Relaxed point defects in Cd5Sn3Ge2N10 (Pna21)

Each is one defect in a periodic cell, named by the atoms that it adds and removes. Nearby atoms may have rearranged, and its site needn't be the most stable one. Unless it was free, the lattice is the bulk crystal's, which may come from another functional.

One interstitial Cd atom (Cd41Ge16N80Sn24, charge +1, atomic moments summing to 0.7 μB), relaxed in r2SCAN:
161
Lattice="0 7.0537 -5.6118 0 7.0537 5.6118 29.4611 0 0" pbc="T T T"
N 6.259 7.848 -3.756
N 12.123 7.83 -3.781
N 18.037 7.685 -3.59
N 23.844 7.672 -3.549
N 6.651 4.534 -3.382
N 12.379 4.557 -3.43
N 18.198 4.626 -3.389
N 3.545 5.989 -3.37
N 9.333 5.989 -3.389
N 21.321 6.018 -3.358
N 15.471 6.073 -3.41
N 0.399 7.863 -3.442
N 24.019 4.571 -3.325
N 0.808 4.525 -3.229
N 27.098 6 -3.237
Cd 14.213 7.885 -2.859
Cd 11.332 9.708 -2.855
Cd 17.222 9.675 -2.866
Ge 2.651 4.439 -2.808
Ge 8.445 4.43 -2.836
Sn 14.337 4.445 -2.843
Sn 20.162 4.394 -2.82
Ge 23.096 6.127 -2.79
Sn 5.54 6.176 -2.836
Sn 11.309 6.201 -2.846
Ge 17.253 6.164 -2.839
Cd 2.554 7.95 -2.768
Cd 20.161 7.888 -2.831
Cd 25.961 7.911 -2.796
Cd 8.347 7.971 -2.842
Cd 22.95 9.645 -2.822
Cd 5.533 9.734 -2.808
Sn 25.974 4.343 -2.743
Sn 29.077 6.131 -2.697
Cd 28.951 9.693 -2.635
N 8.547 4.304 -0.971
N 2.996 4.351 -0.962
N 17.323 6.265 -0.968
N 8.535 11.366 -0.974
N 23.231 6.258 -0.926
N 2.597 11.366 -0.88
N 20.265 4.161 -0.77
N 14.334 4.32 -0.804
N 5.708 6.434 -0.792
N 11.41 6.415 -0.796
N 20.238 11.209 -0.773
N 14.343 11.373 -0.806
N 26.085 4.112 -0.679
N 26.086 11.246 -0.674
N 8.148 1.004 -0.589
N 13.978 0.969 -0.607
N 25.818 0.95 -0.574
N 20.106 1.053 -0.572
N 11.252 2.414 -0.591
N 17.063 2.486 -0.618
N 22.785 2.491 -0.552
N 29.037 6.272 -0.619
N 13.978 8.019 -0.608
N 8.164 8.094 -0.577
N 20.111 8.104 -0.571
N 5.429 9.514 -0.556
N 11.262 9.476 -0.595
N 17.062 9.532 -0.618
N 22.77 9.572 -0.563
N 29.052 13.343 -0.588
N 2.328 1.078 -0.523
N 5.469 2.436 -0.545
N 28.547 2.479 -0.488
N 2.333 8.078 -0.502
N 25.856 8.268 -0.541
N 28.675 9.65 -0.443
Cd 12.215 4.424 -0.069
Cd 15.229 6.211 -0.051
Cd 26.704 6.331 -0.092
Cd 12.227 11.482 -0.068
Cd 15.228 13.268 -0.051
Sn 18.128 0.843 -0.03
Sn 23.837 0.818 0.006
Ge 6.381 0.891 -0.008
Ge 12.193 0.878 -0.041
Ge 26.706 2.448 -0.009
Sn 3.527 2.641 0.05
Sn 9.284 2.639 -0.035
Sn 15.102 2.601 -0.037
Ge 20.988 2.614 -0.014
Cd 6.493 4.428 -0.035
Cd 18.105 4.389 -0.037
Cd 23.901 4.351 0.027
Cd 21.109 6.129 -0.035
Cd 9.282 6.207 -0.042
Cd 3.701 6.345 0.048
Ge 12.193 7.934 -0.042
Sn 18.133 7.892 -0.031
Ge 6.398 7.989 -0.012
Sn 23.872 7.953 0.02
Sn 3.468 9.734 0.016
Sn 9.301 9.719 -0.03
Sn 15.102 9.651 -0.038
Ge 20.979 9.672 -0.015
Cd 18.087 11.441 -0.034
Cd 23.903 11.414 0.034
Cd 6.481 11.491 -0.031
Cd 21.06 13.169 -0.012
Cd 3.449 13.271 -0.012
Cd 9.292 13.254 -0.037
Sn 0.385 0.985 0.129
Cd 1.291 4.987 0.079
Sn 0.37 8.044 0.136
Ge 26.867 9.734 0.085
Cd 0.542 11.448 0.116
Cd 26.914 13.18 0.11
Cd 28.334 4.346 0.743
N 6.237 7.842 1.85
N 12.121 7.832 1.83
N 20.901 2.736 1.851
N 26.808 2.733 1.894
N 20.911 9.788 1.852
N 15.108 2.725 2.002
N 9.179 2.887 2.015
N 18.037 7.686 2.022
N 15.109 9.779 2.002
N 26.842 9.775 1.956
N 9.183 9.941 2.021
N 3.342 2.895 2.098
N 23.859 7.667 2.07
N 3.368 9.947 2.062
N 6.645 4.543 2.23
N 12.378 4.557 2.18
N 18.191 4.627 2.22
N 27.178 5.892 2.205
N 9.332 5.989 2.217
N 21.308 6.019 2.225
N 15.468 6.075 2.201
N 0.392 7.907 2.174
N 0.762 4.579 2.301
N 24.003 4.575 2.279
N 3.525 5.962 2.296
Cd 17.222 9.674 2.745
Ge 8.443 4.431 2.771
Sn 14.336 4.445 2.767
Sn 20.154 4.398 2.787
Ge 23.072 6.126 2.812
Sn 5.536 6.176 2.813
Sn 11.307 6.201 2.762
Ge 17.25 6.166 2.772
Cd 26.003 7.85 2.768
Cd 14.211 7.886 2.753
Cd 20.161 7.888 2.78
Cd 2.555 7.979 2.836
Cd 8.339 7.97 2.758
Cd 22.964 9.649 2.8
Cd 5.528 9.734 2.81
Cd 11.335 9.708 2.764
Sn 25.939 4.347 2.89
Ge 2.59 4.42 2.867
Cd 28.947 9.811 2.918
Sn 29.087 6.22 3.001
N 17.32 6.269 4.643
N 23.14 6.215 4.675
N 11.415 6.412 4.813
N 5.592 6.411 4.863

One interstitial Ge atom (Cd40Ge17N80Sn24, charge +4), loosely relaxed in r2SCAN:
161
Lattice="0 7.0537 -5.6118 0 7.0537 5.6118 29.4611 0 0" pbc="T T T"
N 12.105 7.845 -3.829
Ge 25.824 7.83 -3.845
N 6.192 7.853 -3.807
N 18.038 7.709 -3.618
N 23.98 7.681 -3.6
N 26.716 9.554 -3.589
N 12.363 4.567 -3.476
N 0.399 7.888 -3.479
N 0.761 4.456 -3.357
N 6.625 4.545 -3.433
N 18.207 4.663 -3.417
N 3.502 5.943 -3.37
N 9.31 5.999 -3.444
N 15.464 6.093 -3.445
N 21.375 6.09 -3.354
N 24.034 4.614 -3.264
N 26.939 6.309 -3.31
Ge 8.435 4.437 -2.889
Sn 14.314 4.466 -2.877
Sn 5.534 6.177 -2.859
Sn 11.292 6.214 -2.898
Ge 17.23 6.193 -2.866
Cd 14.181 7.905 -2.9
Cd 8.326 7.974 -2.902
Cd 5.55 9.747 -2.852
Cd 11.312 9.72 -2.902
Cd 17.176 9.692 -2.889
Ge 2.613 4.407 -2.798
Sn 20.145 4.454 -2.83
Sn 29.187 6.106 -2.836
Cd 2.639 7.944 -2.803
Cd 20.103 7.931 -2.831
Cd 22.901 9.666 -2.771
Cd 29.147 9.837 -2.753
Ge 23.104 6.149 -2.734
Sn 25.949 4.507 -2.631
Cd 27.297 7.91 -1.638
N 8.524 4.315 -1.025
N 17.324 6.29 -0.997
N 8.522 11.369 -1.024
N 2.587 4.309 -0.927
N 23.291 6.294 -0.892
N 2.616 11.343 -0.935
N 20.273 4.22 -0.777
N 14.331 4.345 -0.838
N 28.947 6.341 -0.772
N 5.576 6.427 -0.811
N 11.399 6.425 -0.846
N 20.283 11.233 -0.783
N 14.332 11.397 -0.838
N 2.377 1.042 -0.561
N 8.105 1.025 -0.634
N 13.965 0.985 -0.65
N 20.113 1.088 -0.582
N 11.235 2.43 -0.643
N 5.424 2.482 -0.601
N 17.056 2.513 -0.649
N 22.764 2.585 -0.568
N 26.074 4.144 -0.592
N 13.964 8.041 -0.649
N 2.362 8.081 -0.555
N 8.112 8.075 -0.635
N 20.113 8.131 -0.575
N 5.428 9.525 -0.602
N 11.235 9.484 -0.643
N 17.056 9.56 -0.642
N 26.029 11.169 -0.556
N 29.136 13.317 -0.626
N 22.811 9.551 -0.529
N 28.628 9.56 -0.465
N 28.71 2.569 -0.406
Cd 27.017 13.099 -0.232
Ge 6.344 0.917 -0.057
Ge 12.172 0.892 -0.089
Sn 18.096 0.867 -0.058
Sn 23.718 0.885 -0.131
N 25.89 1.025 -0.141
Sn 15.074 2.62 -0.072
Sn 9.269 2.65 -0.087
Cd 12.199 4.437 -0.113
Cd 18.05 4.417 -0.058
Cd 6.502 4.461 -0.077
Cd 9.28 6.213 -0.091
Cd 15.196 6.238 -0.082
Ge 12.172 7.947 -0.089
Ge 6.352 7.966 -0.059
Sn 9.27 9.704 -0.087
Sn 15.075 9.673 -0.069
Cd 6.499 11.514 -0.079
Cd 12.199 11.491 -0.114
Cd 18.06 11.456 -0.056
Cd 9.276 13.269 -0.092
Cd 15.2 13.289 -0.084
Sn 3.495 2.688 -0.006
Ge 20.938 2.663 -0.019
Cd 0.583 4.435 0.002
Cd 3.517 6.172 -0.014
Cd 21.076 6.178 -0.024
Sn 18.102 7.917 -0.048
N 25.984 8.157 0.042
Sn 3.503 9.727 -0.002
Ge 20.974 9.687 -0.015
Cd 0.622 11.373 0.011
Cd 3.501 13.229 -0.023
Cd 20.997 13.199 -0.007
Sn 0.476 0.952 0.085
Ge 26.938 2.648 0.055
Cd 23.863 4.391 0.095
Sn 23.912 7.949 0.107
Sn 0.469 7.977 0.112
Cd 23.839 11.41 0.117
Ge 26.902 9.798 0.33
Cd 26.992 5.917 0.358
N 20.933 2.764 1.847
N 12.107 7.846 1.783
N 6.196 7.855 1.803
N 20.92 9.841 1.848
N 15.093 2.746 1.966
N 3.319 2.878 2.043
N 9.149 2.888 1.965
N 18.047 7.704 2.003
N 15.103 9.802 1.969
N 3.31 9.927 2.048
N 9.149 9.941 1.965
N 12.362 4.568 2.137
N 0.362 7.852 2.137
N 0.789 4.547 2.249
N 6.628 4.548 2.181
N 18.19 4.643 2.195
N 3.516 5.953 2.245
N 9.312 5.999 2.169
N 21.331 6.032 2.233
N 15.466 6.094 2.17
N 23.861 7.686 2.181
N 26.918 9.96 2.179
N 24.033 4.553 2.329
N 27.119 5.864 2.561
Cd 26.036 7.879 2.641
Ge 8.437 4.437 2.723
Sn 14.314 4.466 2.734
Sn 11.293 6.216 2.715
Ge 17.233 6.186 2.748
Cd 14.185 7.907 2.711
Cd 8.328 7.974 2.711
Cd 11.312 9.72 2.71
Cd 17.191 9.699 2.716
Ge 2.624 4.417 2.806
Sn 20.126 4.423 2.779
Ge 23.068 6.111 2.839
Sn 5.54 6.182 2.759
Cd 2.609 7.938 2.805
Cd 20.129 7.92 2.765
Cd 5.55 9.743 2.762
Cd 22.914 9.696 2.783
Sn 29.155 6.126 2.944
Sn 25.921 4.225 3
Cd 29.041 9.744 2.958
N 17.335 6.28 4.617
N 23.173 6.191 4.704
N 5.571 6.429 4.807
N 11.397 6.424 4.767

One interstitial Ge atom (Cd40Ge17N80Sn24, charge +2), loosely relaxed in r2SCAN:
161
Lattice="0 7.0537 -5.6118 0 7.0537 5.6118 29.4611 0 0" pbc="T T T"
N 12.123 7.833 -3.772
N 6.258 7.844 -3.742
N 18.057 7.689 -3.6
N 23.885 7.68 -3.571
N 0.343 7.85 -3.462
N 6.68 4.497 -3.391
N 12.393 4.551 -3.425
N 18.217 4.63 -3.402
N 24.04 4.567 -3.366
N 9.343 5.98 -3.377
N 21.352 6.024 -3.394
N 15.486 6.075 -3.413
N 0.744 4.469 -3.277
N 27.081 6.001 -3.345
N 3.546 5.925 -3.224
Sn 5.613 6.143 -2.854
Cd 14.232 7.884 -2.856
Cd 20.183 7.89 -2.851
Cd 2.508 7.967 -2.926
Cd 17.243 9.677 -2.873
Ge 2.557 4.368 -2.782
Ge 8.478 4.413 -2.824
Sn 14.361 4.444 -2.843
Sn 20.184 4.406 -2.844
Sn 25.988 4.353 -2.789
Ge 23.122 6.133 -2.825
Sn 29.019 6.103 -2.751
Sn 11.333 6.196 -2.84
Ge 17.274 6.168 -2.848
Cd 25.989 7.921 -2.807
Cd 8.379 7.962 -2.82
Cd 22.963 9.646 -2.842
Cd 11.344 9.71 -2.845
Cd 28.877 9.759 -2.794
Cd 5.589 9.708 -2.747
N 8.539 4.3 -0.958
N 17.343 6.269 -0.976
N 23.246 6.255 -0.962
N 8.536 11.353 -0.955
N 2.566 4.23 -0.909
N 20.296 4.167 -0.791
N 14.352 4.317 -0.803
N 5.669 6.398 -0.784
N 11.42 6.41 -0.789
N 20.295 11.22 -0.791
N 14.352 11.372 -0.803
N 26.126 4.16 -0.736
N 29.018 6.25 -0.706
N 2.294 8.205 -0.668
N 26.108 11.224 -0.734
N 2.595 11.319 -0.653
N 8.123 1.019 -0.578
N 13.985 0.967 -0.603
N 20.136 1.057 -0.59
N 11.255 2.413 -0.58
N 17.084 2.486 -0.622
N 22.818 2.501 -0.58
N 28.672 2.483 -0.565
Cd 3.513 6.282 -0.618
N 13.989 8.021 -0.603
N 20.136 8.109 -0.591
N 11.259 9.467 -0.587
N 17.085 9.54 -0.623
N 22.817 9.555 -0.582
N 29.034 13.299 -0.638
N 25.93 1.099 -0.539
N 5.418 2.469 -0.499
N 8.138 8.069 -0.55
N 25.938 8.162 -0.543
N 5.429 9.49 -0.508
N 28.67 9.633 -0.538
N 2.358 1.059 -0.285
Cd 0.416 4.274 -0.13
Cd 12.247 4.421 -0.061
Cd 18.134 4.391 -0.05
Cd 15.255 6.211 -0.053
Sn 0.35 8.008 -0.063
Cd 12.246 11.477 -0.064
Cd 15.255 13.266 -0.054
Sn 18.157 0.844 -0.041
Ge 6.365 0.912 0.009
Ge 12.205 0.876 -0.033
Sn 23.926 0.871 -0.011
Sn 9.296 2.637 -0.023
Sn 15.125 2.597 -0.037
Ge 21.018 2.619 -0.036
Ge 26.863 2.628 0.01
Cd 6.517 4.434 0.008
Cd 23.929 4.36 -0.02
Cd 21.134 6.136 -0.05
Cd 9.313 6.196 -0.029
Cd 26.863 6.162 -0.005
Ge 12.209 7.93 -0.034
Sn 18.157 7.897 -0.042
Sn 23.934 7.928 -0.019
Ge 6.376 7.95 0.015
Sn 9.306 9.696 -0.016
Sn 15.127 9.652 -0.037
Ge 21.018 9.671 -0.036
Ge 26.858 9.696 0.016
Cd 18.133 11.445 -0.05
Cd 23.914 11.416 -0.009
Cd 6.5 11.481 -0.035
Cd 21.129 13.189 -0.048
Cd 26.839 13.213 0.034
Cd 9.297 13.259 -0.028
Sn 0.351 0.91 0.118
Sn 3.494 2.743 0.137
Sn 3.493 9.653 0.111
Cd 0.465 11.4 0.101
Cd 3.491 13.24 0.076
Ge 1.937 6.107 1.382
N 20.926 2.74 1.829
N 12.128 7.825 1.838
N 20.926 9.795 1.828
N 26.853 2.761 1.886
N 6.196 7.827 1.876
N 26.88 9.782 1.895
N 15.121 2.723 2.003
N 9.155 2.886 2.029
N 0.578 7.646 2.032
N 18.053 7.688 2.011
N 23.867 7.681 2.033
N 15.123 9.776 2.003
N 9.191 9.917 2.037
N 3.391 9.911 2.136
N 3.404 2.915 2.195
N 12.385 4.552 2.189
N 18.214 4.628 2.209
N 24.016 4.576 2.236
N 9.33 5.984 2.233
N 21.336 6.028 2.217
N 15.484 6.072 2.2
N 6.615 4.548 2.269
N 0.881 4.637 2.334
N 27.059 6.016 2.257
N 3.391 5.957 2.669
Cd 17.245 9.679 2.739
Ge 8.441 4.434 2.793
Sn 14.355 4.444 2.769
Sn 20.18 4.404 2.768
Sn 25.951 4.361 2.826
Ge 23.103 6.139 2.785
Sn 5.498 6.179 2.835
Sn 11.322 6.196 2.774
Ge 17.272 6.167 2.764
Cd 14.235 7.882 2.756
Cd 20.176 7.895 2.762
Cd 25.948 7.937 2.813
Cd 8.346 7.953 2.77
Cd 11.367 9.702 2.774
Cd 22.964 9.652 2.771
Cd 28.937 9.67 2.785
Cd 5.576 9.732 2.862
Sn 28.933 6.124 2.966
Ge 2.607 4.276 3.141
Cd 2.573 8.184 3.161
N 17.343 6.269 4.635
N 23.24 6.256 4.648
N 11.409 6.412 4.826
N 5.586 6.419 4.89

One interstitial Ge atom (Cd40Ge17N80Sn24, charge +3, atomic moments summing to 0.7 μB), relaxed in r2SCAN:
161
Lattice="0 7.0537 -5.6118 0 7.0537 5.6118 29.4611 0 0" pbc="T T T"
N 12.106 7.844 -3.824
N 6.203 7.853 -3.801
Ge 25.822 7.854 -3.794
N 18.035 7.708 -3.613
N 23.951 7.686 -3.616
N 12.364 4.568 -3.471
N 0.411 7.877 -3.487
N 0.786 4.454 -3.364
N 6.632 4.547 -3.429
N 18.203 4.662 -3.412
N 3.514 5.944 -3.368
N 9.314 5.999 -3.439
N 15.462 6.092 -3.439
N 21.365 6.08 -3.354
N 26.973 6.265 -3.351
N 24.035 4.614 -3.27
Ge 8.435 4.438 -2.885
Sn 14.316 4.464 -2.872
Sn 29.166 6.09 -2.852
Sn 5.533 6.178 -2.855
Sn 11.292 6.214 -2.893
Ge 17.231 6.192 -2.861
Cd 14.183 7.903 -2.894
Cd 8.325 7.976 -2.897
Cd 11.312 9.72 -2.897
Cd 17.18 9.692 -2.884
Ge 2.617 4.406 -2.8
Sn 20.146 4.447 -2.828
Cd 2.624 7.943 -2.806
Cd 20.113 7.926 -2.832
Cd 5.543 9.747 -2.849
Cd 22.918 9.668 -2.78
Cd 29.129 9.832 -2.775
Sn 25.968 4.507 -2.657
Ge 23.104 6.15 -2.746
Cd 27.282 7.909 -1.663
N 8.527 4.316 -1.021
N 17.318 6.291 -0.992
N 8.525 11.369 -1.02
N 2.596 4.311 -0.926
N 23.27 6.296 -0.9
N 2.62 11.345 -0.934
N 20.26 4.214 -0.774
N 14.328 4.343 -0.834
N 28.951 6.34 -0.777
N 5.582 6.426 -0.806
N 11.399 6.424 -0.841
N 20.273 11.229 -0.781
N 14.33 11.395 -0.834
N 2.378 1.045 -0.561
N 8.108 1.025 -0.629
N 13.964 0.985 -0.644
N 20.107 1.085 -0.579
N 11.234 2.428 -0.637
N 5.425 2.481 -0.594
N 17.052 2.51 -0.644
N 22.757 2.584 -0.575
N 26.07 4.152 -0.616
N 13.964 8.04 -0.643
N 2.365 8.084 -0.556
N 8.114 8.077 -0.63
N 20.108 8.13 -0.574
N 5.43 9.525 -0.597
N 11.235 9.483 -0.637
N 17.054 9.558 -0.637
N 26.031 11.164 -0.568
N 22.807 9.554 -0.532
N 28.627 9.555 -0.473
N 28.712 2.568 -0.425
Cd 27.019 13.1 -0.205
Ge 6.343 0.918 -0.052
Ge 12.173 0.891 -0.084
Sn 18.099 0.867 -0.053
Sn 23.729 0.888 -0.135
N 25.887 1.035 -0.111
Sn 15.076 2.618 -0.067
Sn 9.268 2.65 -0.082
Cd 12.198 4.436 -0.108
Cd 18.054 4.416 -0.053
Cd 6.497 4.459 -0.073
Cd 9.277 6.214 -0.086
Cd 15.198 6.236 -0.076
Ge 12.173 7.946 -0.084
Ge 6.351 7.966 -0.054
Sn 9.269 9.705 -0.082
Sn 15.077 9.672 -0.064
Cd 6.493 11.512 -0.076
Cd 12.198 11.49 -0.109
Cd 18.065 11.456 -0.052
Cd 9.273 13.27 -0.087
Cd 15.2 13.288 -0.079
Sn 3.49 2.689 -0.004
Ge 20.941 2.66 -0.019
Ge 26.938 2.666 0.049
Cd 0.571 4.436 -0.008
Cd 3.509 6.177 -0.014
Cd 21.082 6.172 -0.027
Sn 18.105 7.916 -0.045
N 25.982 8.143 0.042
Sn 3.499 9.727 -0.001
Ge 20.979 9.684 -0.015
Cd 0.607 11.371 0.005
Cd 3.49 13.232 -0.021
Cd 21.008 13.195 -0.007
Sn 0.467 0.949 0.079
Cd 23.877 4.391 0.081
Sn 23.917 7.948 0.096
Sn 0.462 7.972 0.102
Cd 23.854 11.416 0.108
Cd 26.978 5.929 0.343
Ge 26.897 9.788 0.32
N 20.928 2.761 1.849
N 12.108 7.844 1.788
N 6.208 7.852 1.809
N 20.911 9.835 1.848
N 26.733 2.552 1.999
N 15.092 2.745 1.972
N 3.329 2.882 2.047
N 9.154 2.89 1.969
N 18.041 7.703 2.007
N 15.102 9.801 1.975
N 9.155 9.944 1.97
N 12.363 4.568 2.142
N 0.382 7.854 2.129
N 3.336 9.929 2.051
N 0.792 4.546 2.244
N 6.632 4.549 2.185
N 18.185 4.642 2.202
N 3.521 5.952 2.247
N 9.315 5.999 2.174
N 21.32 6.03 2.231
N 15.463 6.092 2.176
N 23.845 7.688 2.171
N 26.913 9.935 2.169
N 24.031 4.561 2.321
N 27.117 5.89 2.552
Ge 8.435 4.438 2.727
Sn 14.314 4.464 2.739
Sn 11.293 6.215 2.72
Cd 14.187 7.906 2.717
Cd 26.025 7.884 2.656
Cd 8.328 7.975 2.717
Cd 11.313 9.72 2.716
Cd 17.195 9.699 2.721
Ge 2.619 4.418 2.806
Sn 20.128 4.419 2.78
Ge 23.064 6.111 2.832
Sn 5.535 6.182 2.763
Ge 17.234 6.185 2.753
Cd 2.604 7.943 2.804
Cd 20.134 7.916 2.767
Cd 5.549 9.743 2.766
Cd 22.923 9.703 2.776
Sn 29.148 6.132 2.928
Cd 29.037 9.748 2.939
Sn 25.931 4.244 2.986
N 17.327 6.281 4.623
N 23.161 6.196 4.696
N 5.574 6.428 4.812
N 11.397 6.424 4.771
N 29.141 6.262 4.968

One interstitial Ge atom (Cd40Ge17N80Sn24, charge +1, atomic moments summing to 0.7 μB), loosely relaxed in r2SCAN:
161
Lattice="0 7.0537 -5.6118 0 7.0537 5.6118 29.4611 0 0" pbc="T T T"
N 12.131 7.832 -3.767
N 6.272 7.84 -3.744
N 18.055 7.688 -3.595
N 23.875 7.681 -3.571
N 0.338 7.854 -3.469
N 6.689 4.497 -3.393
N 12.396 4.552 -3.421
N 18.217 4.63 -3.396
N 24.034 4.569 -3.365
N 9.35 5.98 -3.375
N 21.345 6.024 -3.391
N 15.486 6.074 -3.406
N 0.749 4.461 -3.283
N 27.079 6.001 -3.347
N 3.549 5.924 -3.231
Sn 5.607 6.14 -2.859
Cd 2.501 7.969 -2.938
Cd 17.247 9.678 -2.868
Ge 2.559 4.366 -2.786
Ge 8.478 4.413 -2.823
Sn 14.359 4.444 -2.837
Sn 20.188 4.404 -2.84
Sn 25.993 4.353 -2.793
Ge 23.122 6.133 -2.824
Sn 29.027 6.101 -2.759
Sn 11.331 6.197 -2.835
Ge 17.274 6.167 -2.842
Cd 14.232 7.885 -2.85
Cd 20.19 7.889 -2.847
Cd 25.998 7.918 -2.812
Cd 8.372 7.963 -2.818
Cd 22.974 9.648 -2.843
Cd 5.583 9.706 -2.752
Cd 11.34 9.709 -2.841
Cd 28.88 9.768 -2.809
N 8.548 4.301 -0.956
N 17.339 6.269 -0.971
N 23.233 6.257 -0.96
N 8.543 11.355 -0.954
N 2.575 4.234 -0.913
N 20.286 4.165 -0.787
N 14.351 4.317 -0.796
N 5.677 6.398 -0.788
N 11.424 6.41 -0.784
N 20.286 11.216 -0.787
N 14.351 11.371 -0.796
N 26.113 4.159 -0.74
N 29.021 6.25 -0.713
N 2.292 8.216 -0.681
N 26.093 11.225 -0.737
N 2.604 11.322 -0.656
N 8.131 1.018 -0.577
N 13.987 0.967 -0.597
N 20.131 1.057 -0.586
N 11.258 2.413 -0.574
N 17.082 2.485 -0.617
N 22.811 2.501 -0.579
N 28.66 2.484 -0.576
Cd 3.509 6.294 -0.631
N 13.991 8.021 -0.597
N 20.132 8.108 -0.587
N 11.262 9.466 -0.582
N 17.084 9.539 -0.618
N 22.811 9.553 -0.581
N 28.66 9.641 -0.555
N 29.032 13.296 -0.644
N 25.923 1.098 -0.545
N 5.427 2.468 -0.501
N 8.146 8.07 -0.55
N 25.933 8.162 -0.548
N 5.434 9.49 -0.511
N 2.359 1.061 -0.291
Cd 0.418 4.269 -0.137
Cd 12.239 4.42 -0.056
Sn 0.344 8.017 -0.072
Cd 12.238 11.475 -0.059
Sn 18.158 0.843 -0.036
Ge 6.365 0.911 0.007
Ge 12.205 0.876 -0.028
Sn 23.931 0.872 -0.012
Sn 9.291 2.637 -0.019
Sn 15.125 2.597 -0.032
Ge 21.019 2.618 -0.033
Ge 26.859 2.628 0.005
Cd 6.506 4.433 0.004
Cd 18.135 4.392 -0.045
Cd 23.937 4.361 -0.02
Cd 21.139 6.134 -0.046
Cd 9.305 6.198 -0.026
Cd 15.253 6.211 -0.047
Cd 26.874 6.16 -0.011
Ge 6.377 7.95 0.012
Ge 12.209 7.93 -0.03
Sn 18.159 7.897 -0.036
Sn 23.94 7.928 -0.018
Sn 9.301 9.697 -0.013
Sn 15.127 9.652 -0.031
Ge 21.02 9.669 -0.033
Ge 26.855 9.698 0.01
Cd 18.135 11.445 -0.044
Cd 23.921 11.418 -0.009
Cd 6.489 11.48 -0.038
Cd 21.132 13.187 -0.044
Cd 26.85 13.212 0.03
Cd 9.289 13.26 -0.025
Cd 15.253 13.265 -0.048
Sn 0.347 0.912 0.109
Sn 3.493 2.742 0.131
Sn 3.491 9.653 0.11
Cd 0.467 11.399 0.096
Cd 3.486 13.245 0.073
Ge 1.939 6.105 1.372
N 20.92 2.738 1.832
N 12.136 7.824 1.842
N 20.92 9.793 1.832
N 26.838 2.758 1.88
N 6.212 7.827 1.874
N 26.871 9.781 1.888
N 15.124 2.724 2.009
N 9.167 2.888 2.033
N 0.574 7.643 2.022
N 18.051 7.688 2.016
N 23.857 7.683 2.034
N 15.127 9.776 2.009
N 9.204 9.919 2.04
N 3.398 9.91 2.137
N 3.413 2.916 2.191
N 12.388 4.553 2.194
N 18.213 4.629 2.215
N 24.007 4.577 2.237
N 9.336 5.984 2.236
N 21.328 6.028 2.22
N 27.052 6.016 2.25
N 15.484 6.071 2.206
N 6.624 4.549 2.267
N 0.889 4.633 2.333
N 3.397 5.958 2.67
Cd 17.25 9.679 2.744
Ge 8.44 4.434 2.794
Sn 14.353 4.443 2.776
Sn 20.184 4.402 2.773
Sn 25.953 4.363 2.822
Ge 23.103 6.139 2.786
Sn 5.492 6.179 2.828
Sn 11.319 6.198 2.779
Ge 17.272 6.166 2.769
Cd 14.234 7.882 2.761
Cd 20.183 7.894 2.767
Cd 25.958 7.934 2.808
Cd 8.338 7.956 2.772
Cd 11.364 9.701 2.779
Cd 22.975 9.655 2.77
Cd 28.94 9.663 2.777
Cd 5.569 9.731 2.859
Sn 28.934 6.12 2.959
Ge 2.612 4.277 3.137
Cd 2.557 8.181 3.152
N 17.339 6.27 4.641
N 23.225 6.259 4.65
N 11.414 6.411 4.831
N 5.594 6.419 4.883
